Relaxed surfaces of CaBeO2 (P212121)

Miller indices refer to the conventional cell with roughly a = 5.0 Å, b = 5.0 Å, c = 6.7 Å. A slab's termination, or an adsorbate's site, needn't be the most stable one. Unless it was free, the lattice is the bulk crystal's, which may come from another functional.

A (110) slab (12 Be, 12 Ca and 24 O atoms), relaxed in r2SCAN with the first 16 atoms held:
48
Lattice="6.728 0 0 0 6.925 0 0 0 24.7889" pbc="T T F"
O 3.637 2.915 10.972
Ca 0.807 4.831 11.36
Be 4.229 4.451 11.494
O 6.455 6.911 11.493
Be 0.865 1.179 11.721
O 3.091 5.644 11.722
Ca 4.171 0.799 11.855
O 0.273 2.715 12.244
O 1.951 0.8 12.86
Ca 2.557 3.096 13.048
O 4.777 4.1 13.026
Be 2.499 6.201 13.246
Be 5.863 2.97 13.431
Ca 5.921 6.076 13.629
O 1.413 5.072 13.651
O 5.315 1.447 13.817
O 3.204 6.748 7.624
Ca 1.263 1.479 7.783
O 6.494 3.394 7.951
Ca 4.427 4.526 8.045
Be 3.967 0.973 8.287
O 3.393 2.427 8.271
Be 0.61 4.567 8.518
O 0.228 6.094 8.722
O 1.848 4.2 9.409
O 4.755 0.558 9.574
Ca 2.408 6.392 9.653
Be 2.601 2.784 9.76
Be 5.856 6.363 9.924
Ca 5.869 2.538 10.035
O 1.473 1.561 10.079
O 5.291 4.836 10.293
O 3.617 6.504 14.539
Ca 0.748 1.325 14.87
Be 4.262 1.122 15.003
O 6.491 3.517 14.996
O 3.083 2.294 15.174
Be 0.889 4.761 15.215
Ca 4.134 4.354 15.266
O 0.195 6.195 15.677
Be 2.237 2.831 16.4
O 2.014 4.371 16.352
O 4.979 0.932 16.517
Be 5.678 6.428 16.615
Ca 2.804 6.592 16.846
O 1.387 1.774 17.082
Ca 6.189 2.971 17.184
O 4.91 5.203 17.16
